Relaxed structures from a DFT study of a free-standing (112) film of 8 cation layers cut from tetragonal (P42/nmc) HfO2; indexed on a 3.6 × 3.6 × 5.2 Å cell, with 3 HF taken up on each face per 36 Å² cell

They can include metastable forms, forms that only their symmetry keeps from distorting, and reference structures, such as a clean host or a free molecule. Many lattices were held, and may come from another functional. Learned potentials proposed many of the starting structures, and made any amorphous part.

A film (6 F, 6 H, 16 Hf and 32 O atoms), relaxed in r2SCAN+rVV10:
60
Lattice="5.0421 0 0 0 7.2123 0 0 0 30.8" pbc="T T F"
H 3.47 2.665 7.013
F 2.911 0.783 7.388
O 3.705 3.546 7.355
H 4.692 3.616 7.379
F 1.214 3.409 7.571
H 0.517 1.758 8.129
F 3.798 5.718 8.808
O 0.557 1.171 8.897
Hf 2.417 4.017 9.09
Hf 2.463 0.29 9.224
O 1.362 5.792 9.178
O 3.108 2.205 9.757
O 0.649 3.65 10.174
Hf 0.009 5.627 10.706
Hf 4.945 1.911 10.824
O 3.728 0.044 10.93
O 3.237 4.541 11.004
O 1.197 0.274 11.083
O 3.734 2.216 12.487
O 0.714 5.105 12.503
O 1.212 2.379 12.613
Hf 2.471 0.532 12.725
Hf 2.508 4.023 12.839
O 3.215 5.958 13.351
O 0.68 0.231 13.823
Hf 5.017 2.167 14.322
Hf 5.015 5.656 14.451
O 3.757 3.836 14.566
O 3.193 1.109 14.659
O 1.24 3.972 14.694
O 0.671 1.63 16.142
O 3.761 5.979 16.106
O 1.237 6.115 16.236
Hf 2.494 4.296 16.35
Hf 2.497 0.572 16.479
O 3.201 2.508 16.98
O 0.696 3.993 17.452
Hf 5.03 5.929 17.962
Hf 4.993 2.208 18.076
O 3.734 0.36 18.189
O 1.214 0.524 18.314
O 3.237 4.846 18.298
O 3.72 2.464 19.718
O 0.719 5.411 19.796
O 1.208 2.696 19.873
Hf 2.425 0.828 19.977
Hf 2.533 4.324 20.096
O 3.172 6.301 20.629
O 0.589 0.534 21.046
Hf 4.986 2.448 21.579
O 3.885 4.16 21.624
Hf 4.94 5.934 21.711
O 3.081 1.568 21.905
F 1.28 4.234 21.992
H 3.041 0.98 22.673
F 3.74 6.542 23.232
F 0.397 1.959 23.414
H 2.175 6.335 23.421
O 1.188 6.405 23.445
H 0.954 0.074 23.787

A film (6 F, 6 H, 16 Hf and 32 O atoms), relaxed in r2SCAN+rVV10:
60
Lattice="5.0421 0 0 0 7.2123 0 0 0 30.8" pbc="T T F"
H 1.651 6.116 7.003
F 2.212 4.335 7.312
O 1.388 7.017 7.272
H 0.397 7.01 7.353
F 3.915 7.2 7.5
H 0.75 2.185 7.905
O 1.311 2.12 8.688
F 4.515 4.843 8.858
Hf 2.668 0.413 8.987
O 3.763 2.215 9.16
Hf 2.647 3.905 9.169
O 1.954 5.808 9.634
O 4.356 0.028 10.212
Hf 0.079 2.029 10.651
O 1.379 3.658 10.821
Hf 0.216 5.562 10.805
O 1.806 0.874 10.915
O 3.916 3.98 11.076
O 4.33 1.631 12.443
O 1.426 5.768 12.428
Hf 2.634 0.421 12.735
Hf 2.642 4.144 12.696
O 3.94 6.005 12.754
O 1.813 2.341 13.123
O 4.083 3.85 14.134
O 1.347 0.208 14.326
Hf 0.183 2.183 14.328
Hf 0.02 5.821 14.522
O 1.471 4.34 14.625
O 3.848 0.649 14.722
O 3.715 5.698 16.078
O 1.049 2.005 16.175
Hf 2.502 0.525 16.278
Hf 2.339 4.164 16.471
O 1.174 6.138 16.474
O 3.48 2.496 16.667
O 0.708 4.005 17.676
O 3.625 0.342 18.046
Hf 4.923 2.201 18.103
Hf 4.93 5.925 18.065
O 1.096 0.577 18.373
O 3.233 4.716 18.357
O 3.648 2.367 19.724
O 0.715 5.472 19.885
Hf 2.306 0.785 19.995
O 1.143 2.688 19.979
Hf 2.443 4.318 20.149
O 3.208 6.318 20.589
O 0.568 0.539 21.166
Hf 4.916 2.442 21.63
O 3.8 4.132 21.64
Hf 4.895 5.933 21.814
F 3.048 1.503 21.942
O 1.21 4.227 22.112
H 1.771 4.161 22.895
F 3.648 6.358 23.3
H 2.124 6.549 23.447
F 0.309 2.011 23.487
O 1.133 6.541 23.529
H 0.87 0.23 23.797

A film (6 F, 6 H, 16 Hf and 32 O atoms), relaxed in r2SCAN+rVV10:
60
Lattice="5.0421 0 0 0 7.2123 0 0 0 30.6" pbc="T T F"
H 3.617 2.506 7.009
F 3 0.744 7.299
O 3.886 3.397 7.302
H 4.879 3.39 7.367
F 1.365 3.544 7.426
H 4.477 5.799 7.9
O 3.904 5.733 8.674
F 0.676 1.205 8.806
Hf 2.543 4.004 8.956
Hf 2.565 0.268 9.146
O 1.44 5.8 9.074
O 3.21 2.185 9.661
O 0.763 3.634 10.07
Hf 0.099 5.612 10.601
Hf 5.04 1.919 10.738
O 3.831 0.044 10.84
O 3.33 4.544 10.903
O 1.296 0.28 10.986
O 3.84 2.22 12.386
O 0.808 5.096 12.411
O 1.314 2.378 12.518
Hf 2.57 0.533 12.629
Hf 2.605 4.029 12.739
O 3.31 5.96 13.255
O 0.777 0.232 13.724
Hf 0.077 2.17 14.228
Hf 0.075 5.653 14.351
O 3.858 3.838 14.467
O 3.289 1.116 14.557
O 1.341 3.967 14.6
O 0.769 1.623 16.045
O 3.862 5.984 16.002
O 1.337 6.114 16.137
Hf 2.597 4.299 16.251
Hf 2.6 0.569 16.376
O 3.299 2.507 16.88
O 0.792 3.991 17.349
Hf 0.086 5.922 17.865
Hf 0.051 2.206 17.974
O 3.837 0.361 18.085
O 1.321 0.519 18.216
O 3.333 4.855 18.192
O 3.82 2.458 19.616
O 0.813 5.408 19.7
O 1.313 2.695 19.765
Hf 2.522 0.819 19.865
Hf 2.624 4.339 20.002
O 3.288 6.317 20.534
O 0.693 0.553 20.943
Hf 0.049 2.47 21.458
O 3.965 4.151 21.53
Hf 0.027 5.947 21.646
F 3.203 1.532 21.798
O 1.387 4.219 21.927
H 1.959 4.151 22.703
F 3.894 6.405 23.18
H 2.366 6.558 23.234
F 0.496 1.996 23.301
O 1.372 6.554 23.299
H 1.105 0.234 23.591

A film (6 F, 6 H, 16 Hf and 32 O atoms), relaxed in r2SCAN+rVV10:
60
Lattice="5.0421 0 0 0 7.2123 0 0 0 31" pbc="T T F"
H 3.184 2.646 7.018
F 2.695 0.781 7.322
O 3.364 3.574 7.261
H 4.34 3.689 7.299
F 0.871 3.596 7.771
H 0.364 1.797 8.072
F 3.518 5.732 8.699
O 0.424 1.243 8.861
Hf 2.259 4.101 9.142
Hf 2.29 0.314 9.178
O 1.149 5.848 9.393
O 3.004 2.233 9.608
O 0.795 3.681 10.571
Hf 4.715 2.029 10.73
O 3.593 0.051 10.782
O 3.379 4.368 10.987
Hf 4.972 5.704 11.008
O 1.071 0.528 11.172
O 3.771 2.063 12.527
O 1.176 5.522 12.579
Hf 2.464 0.455 12.706
Hf 2.561 3.993 12.865
O 1.348 2.368 13.027
O 3.722 5.995 12.998
O 1.314 0.216 14.398
O 3.895 3.86 14.387
Hf 0.019 5.845 14.544
Hf 0.097 2.235 14.619
O 3.849 0.65 14.762
O 1.359 4.263 14.783
O 1.332 2.089 16.239
O 3.886 5.689 16.221
Hf 2.621 0.504 16.388
Hf 2.545 4.108 16.455
O 3.84 2.523 16.606
O 1.384 6.089 16.619
O 3.88 0.371 17.975
O 1.211 3.955 18.005
Hf 0.049 5.958 18.139
Hf 4.994 2.285 18.296
O 3.709 4.427 18.423
O 1.262 0.678 18.474
O 3.603 2.21 19.831
Hf 2.462 4.246 19.995
O 0.87 5.585 20.016
O 1.083 2.688 20.222
Hf 2.206 0.711 20.272
O 3.328 6.27 20.431
O 0.494 0.506 21.395
O 3.683 4.103 21.61
Hf 4.823 2.425 21.825
Hf 4.792 5.851 21.86
O 2.957 1.495 22.143
F 1.01 4.221 22.303
H 2.895 0.942 22.932
F 3.406 6.355 23.232
F 0.196 1.959 23.68
H 1.832 6.262 23.702
O 0.856 6.379 23.74
H 0.678 0.095 23.982
